Relaxed structures from a DFT study of Si on Ti's site in a stack of orthorhombic Hf0.5Zr0.5O2 between TiN(111) electrodes with 5.6 more O per nm²

They can include metastable forms and reference structures, such as a clean host or a free molecule. Learned potentials proposed many of the starting structures, and made any amorphous part.

A periodic cell (Hf36N60O162SiTi79Zr36), relaxed in r2SCAN:
374
Lattice="15.1531 0 0 0 10.5307 0 -0.4786 1.3889 25.1728" pbc="T T T"
Ti 1.72 2.51 0.032
Ti 7.684 2.527 0.02
Ti 4.658 2.572 0.022
Ti 9.162 5.098 0.035
Ti 6.149 5.207 0.005
Ti 12.284 5.255 0.009
Ti 1.678 7.793 0.045
Ti 7.72 7.803 0.008
Ti 10.719 7.834 0.026
Ti 4.64 7.851 0.017
Ti 9.177 10.358 0.042
Ti 3.203 5.128 0.074
Ti 3.172 10.382 0.051
N 13.771 0.846 1.049
N 12.24 3.471 0.991
N 1.651 0.777 1.131
N 4.672 0.801 1.133
N 7.686 0.787 1.135
N 10.706 0.788 1.104
N 0.176 3.446 1.07
N 6.177 3.443 1.121
N 1.645 6.042 1.114
N 10.73 6.034 1.061
N 4.683 6.085 1.144
N 7.688 6.051 1.13
N 13.766 6.104 1.102
N 0.128 8.716 1.081
N 6.188 8.706 1.11
N 12.253 8.735 1.076
N 3.174 3.414 1.177
N 9.182 3.389 1.164
N 3.167 8.673 1.171
N 9.206 8.652 1.159
Ti 13.791 4.328 2.246
Ti 0.111 1.699 2.292
Ti 3.147 1.674 2.309
Ti 6.188 1.677 2.311
Ti 9.208 1.662 2.297
Ti 12.271 1.707 2.254
Ti 1.638 4.309 2.303
Ti 4.682 4.304 2.341
Ti 7.679 4.293 2.325
Ti 10.723 4.296 2.273
Ti 6.189 6.948 2.309
Ti 9.213 6.938 2.301
Ti 0.105 6.953 2.287
Ti 3.183 6.95 2.33
Ti 12.257 6.96 2.297
Ti 1.652 9.568 2.298
Ti 4.674 9.565 2.326
Ti 7.697 9.564 2.324
Ti 10.725 9.572 2.282
Ti 13.762 9.599 2.263
N 10.735 2.558 3.533
N 13.755 2.583 3.517
N 0.12 5.202 3.527
N 12.253 5.191 3.508
N 1.627 7.824 3.543
N 10.735 7.818 3.538
N 13.767 7.845 3.522
N 0.121 10.475 3.525
N 12.251 10.479 3.506
N 4.672 2.541 3.582
N 7.696 2.534 3.579
N 1.639 2.573 3.555
N 3.151 5.184 3.566
N 6.183 5.173 3.577
N 9.207 5.172 3.551
N 4.682 7.812 3.581
N 7.701 7.798 3.571
N 6.181 10.435 3.571
N 9.211 10.439 3.557
N 3.161 10.457 3.56
Ti 0.102 3.421 4.737
Ti 12.214 3.435 4.726
Ti 1.673 6.098 4.736
Ti 13.718 6.091 4.699
Ti 1.625 0.819 4.789
Ti 4.674 0.797 4.817
Ti 7.684 0.753 4.83
Ti 10.733 0.808 4.782
Ti 13.766 0.806 4.765
Ti 3.183 3.418 4.793
Ti 6.186 3.4 4.841
Ti 9.227 3.433 4.79
Ti 7.686 6.03 4.822
Ti 4.667 6.054 4.82
Ti 10.727 6.065 4.785
Ti 3.154 8.698 4.801
Ti 6.206 8.663 4.837
Ti 9.205 8.69 4.792
Ti 12.258 8.718 4.751
Ti 0.111 8.756 4.771
N 12.245 1.714 5.936
N 10.733 4.328 5.9
N 12.257 6.963 5.946
N 1.626 9.62 5.93
N 10.744 9.613 5.941
N 13.751 9.626 5.929
N 6.174 1.617 6.048
N 0.127 1.695 5.979
N 3.17 1.695 5.971
N 9.233 1.657 5.985
N 4.658 4.282 5.966
N 0.105 6.881 6.044
N 6.191 6.887 6.048
N 9.219 6.91 5.985
N 3.145 6.965 5.97
N 7.715 9.529 6.018
N 4.654 9.556 6.006
N 7.707 4.266 6.056
N 1.449 4.443 6.135
N 13.936 4.446 6.149
Ti 1.687 2.589 7.049
Ti 10.759 2.634 7.036
Ti 3.163 5.203 7.049
Ti 12.179 5.187 7.025
Si 0.13 5.39 7.021
Ti 1.686 7.915 7.038
Ti 10.753 7.87 7.024
Ti 13.722 7.928 7.025
Ti 12.244 10.49 7.032
Ti 7.713 2.463 7.102
Ti 4.658 2.582 7.101
Ti 13.751 2.56 7.068
Ti 6.124 5.095 7.124
Ti 9.292 5.155 7.084
Ti 4.641 7.808 7.097
Ti 7.728 7.773 7.101
Ti 6.19 10.352 7.114
Ti 9.24 10.436 7.089
Ti 0.12 10.464 7.058
Ti 3.091 10.486 7.057
O 1.399 6.041 8.177
O 1.605 0.859 8.33
O 10.746 0.878 8.256
O 3.161 3.49 8.302
O 12.272 3.492 8.334
O 14.084 5.929 8.336
O 10.747 6.15 8.273
O 3.151 8.751 8.302
O 12.273 8.759 8.319
O 7.539 0.633 8.545
O 13.931 0.791 8.512
O 6.335 3.242 8.536
O 9.356 3.276 8.512
O 7.51 5.88 8.528
O 6.362 8.52 8.549
O 9.356 8.524 8.513
O -0.046 8.685 8.527
O 4.551 0.629 8.556
O -0.08 3.36 8.564
O 4.506 5.908 8.562
Hf 0.48 1.762 9.801
Hf 13.502 4.368 9.76
Hf 0.495 7.063 9.801
Hf 13.462 9.67 9.767
Hf 5.893 1.541 9.892
Hf 8.046 4.19 9.868
Hf 5.886 6.8 9.882
Hf 8.026 9.453 9.86
Hf 10.632 1.947 9.988
Hf 3.355 4.545 10.041
Hf 10.603 7.2 10.014
Hf 3.341 9.845 10.025
O 12.124 5.798 10.568
O 12.096 11.079 10.623
O 1.862 3.153 10.653
O 9.27 5.742 10.701
O 1.858 8.435 10.656
O 9.327 11.06 10.745
O 4.636 3.115 10.81
O 12.05 3.247 10.85
O 1.951 5.892 10.785
O 4.63 8.401 10.788
O 12.03 8.531 10.828
O 1.936 0.614 10.874
O 7.243 2.584 10.932
O 6.686 5.191 10.929
O 7.225 7.829 10.948
O 6.731 10.487 10.97
O 14.597 5.807 11.092
O 14.52 8.428 11.137
O 14.583 11.055 11.132
O 14.532 3.176 11.164
O 9.507 3.293 11.244
O 9.447 8.625 11.19
O 4.47 0.657 11.274
O 4.466 5.927 11.281
Zr 13.06 1.901 12.15
Zr 3.091 2.096 12.105
Zr 0.935 4.546 12.149
Zr 10.884 4.689 12.065
Zr 13.05 7.195 12.147
Zr 3.105 7.374 12.091
Zr 10.863 10.007 12.056
O 10.694 6.8 12.242
Zr 0.92 9.809 12.174
Zr 8.456 1.677 12.406
Zr 5.494 4.332 12.443
Zr 8.473 6.997 12.409
Zr 5.477 9.605 12.453
O 1.661 3.058 13.437
O 11.842 3.193 13.395
O 12.421 5.627 13.36
O 2.138 5.845 13.408
O 7.091 5.761 13.431
O 1.669 8.326 13.447
O 6.91 8.383 13.449
O 11.919 8.523 13.412
O 12.306 10.968 13.414
O 6.889 3.114 13.463
O 7.044 11.016 13.469
O 2.123 11.1 13.45
O 4.33 2.658 13.707
O 9.669 5.198 13.737
O 4.348 7.927 13.698
O 9.619 10.528 13.666
O 14.204 2.421 13.895
O -0.176 5.053 13.903
O 14.219 7.691 13.866
O -0.223 10.345 13.885
O 9.232 2.567 14.07
O 4.719 5.236 14.102
O 9.229 7.859 14.104
O 4.696 10.506 14.115
Hf 10.921 1.592 14.609
Hf 10.95 6.858 14.555
Hf 0.729 1.555 14.712
Hf 5.838 1.624 14.75
Hf 3.038 4.228 14.663
Hf 8.123 4.239 14.724
Hf 13.276 4.176 14.657
Hf 0.736 6.817 14.691
Hf 5.862 6.884 14.736
Hf 3.028 9.491 14.68
Hf 8.113 9.523 14.732
Hf 13.263 9.478 14.683
O 12.208 5.594 15.838
O 11.871 2.952 15.896
O 11.863 8.216 15.892
O 12.205 10.85 15.919
O 1.764 2.94 15.96
O 6.803 2.989 16.012
O 2.108 5.578 15.959
O 7.146 5.615 15.978
O 1.766 8.2 15.969
O 6.814 8.256 16.004
O 2.094 10.839 15.989
O 7.14 10.889 15.995
O 9.84 6.338 16.314
O 9.827 1.06 16.36
O 4.132 3.699 16.403
O 14.245 3.676 16.446
O -0.276 6.297 16.434
O 14.263 8.945 16.43
O 4.136 8.965 16.409
O -0.288 1.026 16.453
O 4.791 1.116 16.519
O 9.166 3.722 16.46
O 4.8 6.385 16.497
O 9.161 9.012 16.478
Zr 10.848 4.589 17.147
Zr 13.207 1.923 17.211
Zr 13.223 7.205 17.177
Zr 10.83 9.844 17.216
Zr 8.211 1.944 17.253
Zr 3.125 1.951 17.292
Zr 0.738 4.562 17.26
Zr 5.76 4.585 17.279
Zr 3.138 7.214 17.279
Zr 8.242 7.196 17.25
Zr 0.732 9.829 17.299
Zr 5.765 9.844 17.277
O 12.202 5.853 18.405
O 11.838 3.219 18.454
O 7.142 5.908 18.535
O 11.865 8.482 18.46
O 12.194 11.126 18.521
O 7.149 11.16 18.541
O 1.769 3.264 18.575
O 6.825 3.278 18.589
O 2.089 5.886 18.559
O 1.788 8.527 18.585
O 6.811 8.535 18.596
O 2.078 11.167 18.588
O 9.782 5.205 18.843
O 14.265 2.533 18.924
O 14.267 7.841 18.917
O 9.797 10.452 18.947
O 4.164 2.592 19.02
O 9.212 2.553 18.976
O -0.311 5.195 18.963
O 4.719 5.207 18.993
O 9.229 7.833 18.957
O 4.175 7.855 19.01
O -0.303 10.448 19.026
O 4.728 10.474 18.997
Hf 13.167 4.265 19.693
Hf 10.906 6.898 19.715
Hf 0.705 1.671 19.824
Hf 5.825 1.67 19.782
Hf 10.855 1.656 19.769
Hf 3.096 4.296 19.846
Hf 8.227 4.311 19.798
Hf 0.703 6.923 19.772
Hf 5.827 6.932 19.791
Hf 3.137 9.55 19.847
Hf 8.188 9.541 19.811
Hf 13.172 9.521 19.758
O 12.168 5.588 20.919
O 11.853 2.968 21.032
O 11.825 8.243 21.023
O 7.102 5.566 21.086
O 7.113 10.844 21.084
O 12.2 10.916 21.127
O 1.707 2.974 21.168
O 6.77 2.972 21.195
O 2.07 5.622 21.162
O 1.686 8.248 21.18
O 6.809 8.205 21.218
O 2.123 10.87 21.176
O 14.223 3.627 21.33
O 9.698 6.221 21.253
O 9.239 3.603 21.435
O -0.351 6.338 21.402
O 4.724 6.281 21.415
O 14.171 8.958 21.415
O 9.729 11.501 21.38
O 4.752 11.552 21.425
O 4.125 3.639 21.544
O 9.23 8.862 21.47
O -0.31 11.541 21.52
O 4.134 8.872 21.55
Zr 8.202 1.914 22.243
Zr 10.824 9.807 22.227
Zr 3.153 1.919 22.273
Zr 13.279 2.06 22.345
Zr 10.845 4.672 22.29
Zr 3.13 7.108 22.32
Zr 8.235 7.07 22.292
Zr 0.605 9.793 22.266
Zr 0.461 4.692 22.364
Zr 5.687 4.677 22.4
Zr 5.692 9.918 22.401
Zr 13.27 7.249 22.517
O 11.696 6.261 23.301
O 14.05 5.466 23.599
O 11.816 3.187 23.727
O 11.834 8.766 23.728
O -0.315 3.008 23.82
O 9.531 5.327 23.765
O 7.001 5.826 23.765
O -0.278 8.394 23.811
O 7.158 11.01 23.779
O 5.697 3.187 23.908
O 1.44 5.702 23.907
O 4.203 5.71 23.86
O 5.692 8.473 23.932
O 1.202 10.907 23.931
O 10.2 10.897 23.948
O 4.2 10.961 23.858
O 13.301 11.15 23.883
O 8.635 2.858 23.993
O 2.712 2.973 23.977
O 8.694 8.193 23.977
O 2.697 8.276 23.971
Ti 13.364 4.009 25.081
Ti -0.369 6.611 25.105
Ti 13.293 9.25 25.106
Ti -0.312 11.877 25.15
Ti 11.743 11.894 25.143
Ti 10.155 3.912 25.157
Ti 5.694 11.86 25.163

A periodic cell (Hf36N60O162SiTi79Zr36), relaxed in r2SCAN:
374
Lattice="15.1531 0 0 0 10.5307 0 -0.4786 1.3889 25.1728" pbc="T T T"
Ti 1.682 2.487 0.046
Ti 4.627 2.549 0.022
Ti 7.651 2.514 0.017
Ti 9.135 5.084 0.032
Ti 6.112 5.205 -0.002
Ti 12.266 5.236 0.013
Ti 4.61 7.827 0.017
Ti 7.694 7.793 0.002
Ti 10.688 7.824 0.022
Ti 9.144 10.339 0.034
Ti 3.171 5.117 0.082
Ti 1.639 7.768 0.057
Ti 3.139 10.373 0.057
N 12.214 3.455 0.999
N 1.62 0.752 1.145
N 4.634 0.789 1.139
N 7.656 0.776 1.131
N 10.676 0.778 1.095
N 13.742 0.824 1.055
N 0.143 3.424 1.088
N 6.139 3.431 1.118
N 1.614 6.02 1.126
N 7.655 6.04 1.123
N 10.705 6.024 1.056
N 4.648 6.073 1.148
N 13.739 6.085 1.114
N 0.095 8.692 1.099
N 6.151 8.693 1.103
N 12.227 8.718 1.077
N 3.14 3.4 1.18
N 9.153 3.374 1.157
N 9.176 8.639 1.154
N 3.135 8.66 1.17
Ti 0.077 1.666 2.302
Ti 3.118 1.662 2.319
Ti 6.147 1.661 2.314
Ti 9.178 1.65 2.294
Ti 12.249 1.688 2.254
Ti 1.599 4.293 2.316
Ti 4.645 4.297 2.344
Ti 7.653 4.277 2.307
Ti 10.688 4.286 2.266
Ti 13.762 4.314 2.271
Ti 0.076 6.926 2.307
Ti 3.158 6.937 2.335
Ti 6.149 6.928 2.309
Ti 9.179 6.927 2.294
Ti 12.226 6.941 2.301
Ti 1.616 9.545 2.315
Ti 4.638 9.556 2.331
Ti 7.665 9.55 2.308
Ti 10.69 9.561 2.271
Ti 13.734 9.574 2.285
N 10.704 2.546 3.522
N 13.727 2.568 3.522
N 9.173 5.16 3.544
N 12.229 5.174 3.525
N 10.699 7.805 3.527
N 13.738 7.821 3.538
N 0.086 10.443 3.545
N 9.173 10.425 3.544
N 12.216 10.452 3.509
N 1.601 2.548 3.569
N 4.636 2.529 3.581
N 7.658 2.521 3.566
N 0.093 5.185 3.574
N 3.117 5.172 3.581
N 6.151 5.157 3.568
N 1.6 7.801 3.562
N 4.649 7.801 3.586
N 7.662 7.787 3.553
N 3.128 10.437 3.571
N 6.146 10.422 3.565
Ti 0.076 3.374 4.739
Ti 12.149 3.398 4.718
Ti 1.671 6.095 4.726
Ti 13.677 6.1 4.739
Ti 12.215 8.685 4.743
Ti 7.65 0.737 4.81
Ti 1.598 0.787 4.794
Ti 4.636 0.788 4.826
Ti 10.698 0.794 4.773
Ti 13.723 0.806 4.772
Ti 3.15 3.393 4.818
Ti 6.156 3.398 4.83
Ti 9.168 3.409 4.786
Ti 7.65 6.017 4.791
Ti 10.705 6.045 4.786
Ti 4.638 6.053 4.839
Ti 0.09 8.733 4.802
Ti 3.125 8.666 4.821
Ti 6.179 8.66 4.816
Ti 9.156 8.674 4.78
N 12.195 1.685 5.905
N 10.684 4.319 5.925
N 12.179 6.954 5.902
N 10.68 9.595 5.933
N 6.146 1.605 6.045
N 0.083 1.657 5.978
N 3.139 1.68 5.984
N 9.206 1.663 5.958
N 7.672 4.242 6.027
N 4.64 4.277 5.967
N 3.105 6.942 6.023
N 6.169 6.871 6.035
N 9.174 6.916 5.959
N 7.681 9.515 5.995
N 1.602 9.588 5.954
N 4.631 9.554 6.01
N 13.707 9.552 5.972
N 1.5 4.398 6.165
N 13.913 4.421 6.247
N 0.092 6.84 6.168
Si 0.176 5.26 6.939
Ti 10.75 2.607 7.024
Ti 10.713 7.857 7.02
Ti 12.184 10.486 7.029
Ti 7.689 2.433 7.102
Ti 1.628 2.491 7.083
Ti 13.675 2.453 7.091
Ti 4.625 2.59 7.11
Ti 6.131 5.067 7.13
Ti 3.228 5.188 7.091
Ti 9.2 5.18 7.06
Ti 12.122 5.266 7.086
Ti 4.636 7.804 7.112
Ti 7.676 7.767 7.09
Ti 13.567 7.783 7.118
Ti 1.693 7.921 7.114
Ti 6.184 10.331 7.116
Ti 0.087 10.43 7.07
Ti 3.054 10.479 7.067
Ti 9.171 10.468 7.073
O 10.705 0.882 8.247
O 3.161 3.466 8.321
O 12.228 3.475 8.337
O 10.589 6.152 8.269
O 3.18 8.795 8.306
O 12.165 8.798 8.32
O 13.727 0.656 8.365
O 1.563 0.801 8.367
O 9.254 8.603 8.402
O 7.548 0.637 8.518
O -0.153 2.983 8.507
O 6.315 3.242 8.508
O 9.307 3.29 8.465
O 4.623 5.886 8.529
O 7.552 5.875 8.495
O 13.261 6.276 8.482
O 6.326 8.522 8.523
O -0.081 8.685 8.494
O 4.563 0.641 8.559
O 0.274 5.318 8.608
Hf 13.578 4.535 9.61
Hf 13.472 9.648 9.741
Hf 0.571 7.091 9.768
Hf 5.907 1.573 9.893
Hf 0.578 1.823 9.927
Hf 8.098 4.213 9.879
Hf 5.917 6.829 9.882
Hf 8.096 9.487 9.876
Hf 10.708 1.968 9.987
Hf 3.353 4.607 10.025
Hf 10.689 7.151 10.037
Hf 3.394 9.862 10.041
O 12.123 11.066 10.626
O 1.926 3.19 10.697
O 9.289 5.742 10.729
O 12.091 5.738 10.664
O 1.931 8.461 10.669
O 9.369 11.062 10.742
O 4.666 3.135 10.804
O 12.129 3.239 10.846
O 1.955 5.904 10.822
O 4.685 8.422 10.805
O 12.109 8.488 10.84
O 2.013 0.622 10.918
O 7.287 2.603 10.912
O 6.705 5.209 10.907
O 7.294 7.85 10.918
O 6.767 10.511 10.96
O 14.578 5.842 11.135
O 14.593 8.453 11.131
O 9.541 8.613 11.125
O 14.611 11.066 11.083
O 14.611 3.222 11.172
O 9.563 3.29 11.213
O 4.52 0.681 11.291
O 4.485 5.958 11.259
Zr 13.122 1.933 12.127
Zr 3.157 2.124 12.136
Zr 10.933 4.666 12.095
Zr 3.142 7.39 12.107
Zr 10.914 10.006 12.057
Zr 0.917 4.574 12.164
Zr 13.139 7.18 12.154
Zr 0.956 9.811 12.175
O 10.695 6.798 12.286
Zr 8.495 1.677 12.388
Zr 5.52 4.345 12.428
Zr 8.512 7.005 12.403
Zr 5.518 9.627 12.46
O 1.694 3.081 13.443
O 11.886 3.196 13.401
O 12.457 5.643 13.389
O 7.138 5.768 13.421
O 2.169 5.868 13.426
O 6.947 8.39 13.436
O 11.957 8.536 13.416
O 12.35 10.99 13.403
O 6.915 3.121 13.454
O 1.702 8.347 13.459
O 7.085 11.024 13.469
O 2.164 11.116 13.472
O 4.363 2.665 13.744
O 4.384 7.94 13.716
O 9.66 10.526 13.659
O 9.72 5.19 13.784
O 14.247 2.447 13.893
O -0.145 5.074 13.93
O 14.264 7.709 13.876
O -0.194 10.367 13.868
O 9.262 2.57 14.056
O 4.762 5.25 14.103
O 9.254 7.868 14.113
O 4.743 10.515 14.133
Hf 10.982 6.87 14.549
Hf 10.956 1.599 14.593
Hf 0.767 1.573 14.712
Hf 3.072 4.249 14.655
Hf 8.153 4.242 14.718
Hf 13.305 4.188 14.671
Hf 0.778 6.837 14.71
Hf 5.903 6.892 14.73
Hf 3.065 9.511 14.683
Hf 8.148 9.533 14.73
Hf 13.293 9.496 14.677
Hf 5.882 1.635 14.754
O 11.898 2.963 15.895
O 12.244 5.611 15.856
O 11.891 8.235 15.894
O 12.236 10.865 15.913
O 1.791 2.96 15.965
O 6.834 3.001 16.015
O 2.145 5.598 15.972
O 7.182 5.627 15.974
O 1.799 8.221 15.977
O 6.842 8.272 15.999
O 2.128 10.858 16.001
O 7.176 10.901 15.998
O 9.877 6.354 16.337
O 9.858 1.067 16.354
O 4.157 3.715 16.418
O 4.161 8.979 16.428
O 14.292 8.956 16.433
O -0.258 1.037 16.453
O 4.827 1.132 16.533
O 9.193 3.726 16.463
O 14.271 3.687 16.462
O -0.24 6.312 16.454
O 4.838 6.401 16.502
O 9.186 9.022 16.486
Zr 10.874 4.599 17.146
Zr 13.233 1.931 17.21
Zr 8.269 7.205 17.246
Zr 13.244 7.215 17.176
Zr 10.862 9.852 17.207
Zr 8.243 1.948 17.253
Zr 3.152 1.964 17.291
Zr 0.772 4.574 17.262
Zr 5.789 4.595 17.276
Zr 3.17 7.223 17.281
Zr 0.762 9.841 17.298
Zr 5.795 9.856 17.276
O 12.233 5.856 18.415
O 11.86 3.221 18.456
O 7.171 5.911 18.537
O 11.886 8.485 18.461
O 12.221 11.126 18.516
O 7.176 11.164 18.544
O 1.789 3.267 18.58
O 6.845 3.281 18.593
O 2.117 5.892 18.571
O 1.808 8.531 18.586
O 6.831 8.539 18.598
O 2.104 11.173 18.598
O 14.281 2.531 18.936
O 9.813 5.201 18.852
O 14.284 7.841 18.927
O 9.824 10.454 18.945
O 4.179 2.595 19.035
O 9.234 2.554 18.983
O -0.28 5.191 18.979
O 4.746 5.21 18.999
O 9.247 7.833 18.966
O 4.192 7.857 19.026
O -0.276 10.447 19.034
O 4.754 10.475 19.006
Hf 13.189 4.268 19.694
Hf 10.927 6.898 19.713
Hf 0.723 1.673 19.83
Hf 5.844 1.671 19.781
Hf 10.88 1.655 19.764
Hf 3.116 4.302 19.846
Hf 8.249 4.314 19.793
Hf 0.722 6.926 19.774
Hf 5.849 6.933 19.789
Hf 8.214 9.545 19.807
Hf 13.195 9.522 19.759
Hf 3.152 9.559 19.843
O 12.193 5.592 20.931
O 11.866 2.972 21.036
O 11.839 8.244 21.026
O 7.124 5.566 21.089
O 7.136 10.845 21.087
O 12.217 10.918 21.123
O 1.716 2.981 21.174
O 6.777 2.974 21.204
O 2.094 5.628 21.181
O 6.818 8.208 21.226
O 1.7 8.253 21.178
O 2.139 10.874 21.189
O 14.234 3.625 21.34
O 9.717 6.219 21.251
O 9.249 3.6 21.441
O -0.328 6.339 21.413
O 4.752 6.281 21.422
O 14.18 8.954 21.426
O 9.751 11.502 21.377
O 4.775 11.552 21.435
O 4.131 3.641 21.55
O 9.244 8.861 21.478
O -0.298 11.538 21.528
O 4.142 8.877 21.553
Zr 8.219 1.912 22.234
Zr 10.84 9.807 22.225
Zr 3.171 1.922 22.275
Zr 13.287 2.056 22.349
Zr 10.856 4.669 22.287
Zr 3.158 7.125 22.311
Zr 8.25 7.063 22.287
Zr 0.615 9.788 22.267
Zr 0.476 4.689 22.359
Zr 5.701 4.67 22.395
Zr 5.709 9.914 22.397
Zr 13.272 7.233 22.514
O 11.689 6.258 23.305
O 14.034 5.445 23.592
O 11.798 3.178 23.731
O 11.817 8.756 23.737
O -0.341 2.987 23.834
O 9.522 5.326 23.76
O 6.985 5.808 23.776
O -0.302 8.375 23.823
O 7.134 10.997 23.785
O 5.66 3.176 23.907
O 1.393 5.665 23.948
O 4.17 5.711 23.86
O 5.658 8.462 23.929
O 10.175 10.887 23.945
O 4.166 10.96 23.863
O 13.276 11.137 23.885
O 8.606 2.853 23.994
O 2.678 2.958 23.981
O 8.664 8.184 23.979
O 2.663 8.257 23.97
O 1.165 10.88 23.954
Ti 13.342 4.001 25.081
Ti -0.399 6.587 25.109
Ti 13.274 9.227 25.115
Ti 11.722 11.88 25.145
Ti 10.124 3.905 25.155
Ti -0.346 11.859 25.161
Ti 5.655 11.863 25.156
